Relaxed structures from a DFT study of these cases:
- bulk wurtzite Al0.67Sc0.33N; ordered alloy with zigzag chains of the rarer cation, stress-free
- bulk fcc Al; stress-free
- a shorted capacitor of wurtzite Al0.67Sc0.33N (0001) between Al(111) electrodes; 6 cation planes thick, ordered alloy with zigzag chains of the rarer cation, fcc Al strained to fit the film, abrupt single-domain model

They can include metastable forms, forms that only their symmetry keeps from distorting, and reference structures, such as a clean host or a free molecule. Many lattices were held, and may come from another functional. Learned potentials proposed many of the starting structures, and made any amorphous part.

A periodic stack of film and electrode (32 Al, 18 N and 6 Sc atoms), relaxed in r2SCAN+rVV10 with its third lattice vector free:
56
Lattice="5.6364 0 0 -2.8182 4.9051 0 1.6754 -0.147 27.3034" pbc="T T T"
Al 2.832 1.696 0.011
Al 0.017 3.233 0.018
N 5.482 0.012 1.924
N 2.899 1.796 1.874
N 0.082 3.133 1.879
Sc 1.911 0.012 2.345
Al 4.689 1.667 2.439
Al 1.872 3.261 2.44
N 4.623 1.772 4.322
N 1.805 3.156 4.322
N 2.011 0.011 4.523
Sc 5.571 0.011 4.899
Al 2.837 1.696 4.914
Al 0.019 3.231 4.914
N 2.921 1.802 6.794
N 0.104 3.126 6.796
N 5.498 0.01 7.056
Sc 1.977 0.012 7.31
Al 4.685 1.709 7.425
Al 1.869 3.217 7.43
N 4.605 1.817 9.302
N 1.79 3.112 9.312
N 2.059 0.013 9.446
Sc 5.596 0.017 9.73
Al 2.837 1.676 9.92
Al 0.013 3.25 9.911
N 5.485 0.02 11.845
N 2.897 1.775 11.822
N 0.07 3.15 11.805
Al 1.878 3.279 12.336
Sc 1.884 0.006 12.42
Al 4.7 1.659 12.367
Al 5.934 0.77 15.043
Al 4.488 3.175 15.046
Al 3.122 0.704 15.125
Al 1.695 3.182 15.051
Al 0.306 2.367 17.345
Al 3.126 2.377 17.374
Al 1.732 4.806 17.386
Al 1.712 -0.084 17.489
Al 4.521 1.519 19.67
Al 1.701 1.551 19.809
Al 3.087 3.943 19.794
Al 0.303 3.962 19.779
Al 3.16 0.669 22.022
Al 5.895 0.724 22.043
Al 4.471 3.067 22.053
Al 1.672 3.123 22.47
Al -1.111 4.75 24.036
Al 0.345 1.997 24.774
Al 3.254 2.522 24.768
Al 4.143 -0.099 24.919
N 3.419 2.917 26.644
N 0.611 1.722 26.654
N 3.794 -0.14 26.869
Sc 7.26 -0.136 27.002
